Relaxed crystal structures

HgZnPb2Sb4 (I-4), relaxed in r2SCAN+rVV10:
{"group": "I-4", "cell": {"a": 6.464, "c": 13.083}, "sites": [["Hg", "2a", 0, 0, 0], ["Zn", "2c", 0, 0.5, 0.25], ["Pb", "2b", 0, 0, 0.5], ["Pb", "2d", 0, 0.5, 0.75], ["Sb", "8g", 0.2223, 0.261, 0.1292]]}

HgCdSn2Sb4 (I-4), relaxed in r2SCAN+rVV10:
{"group": "I-4", "cell": {"a": 6.527, "c": 12.907}, "sites": [["Hg", "2a", 0, 0, 0], ["Cd", "2c", 0, 0.5, 0.25], ["Sn", "2b", 0, 0, 0.5], ["Sn", "2d", 0, 0.5, 0.75], ["Sb", "8g", 0.247, 0.2496, 0.1248]]}

CdZnPb2As4 (I-4), relaxed in r2SCAN+rVV10:
{"group": "I-4", "cell": {"a": 6.044, "c": 12.195}, "sites": [["Cd", "2a", 0, 0, 0], ["Zn", "2c", 0, 0.5, 0.25], ["Pb", "2b", 0, 0, 0.5], ["Pb", "2d", 0, 0.5, 0.75], ["As", "8g", 0.2262, 0.2629, 0.1301]]}
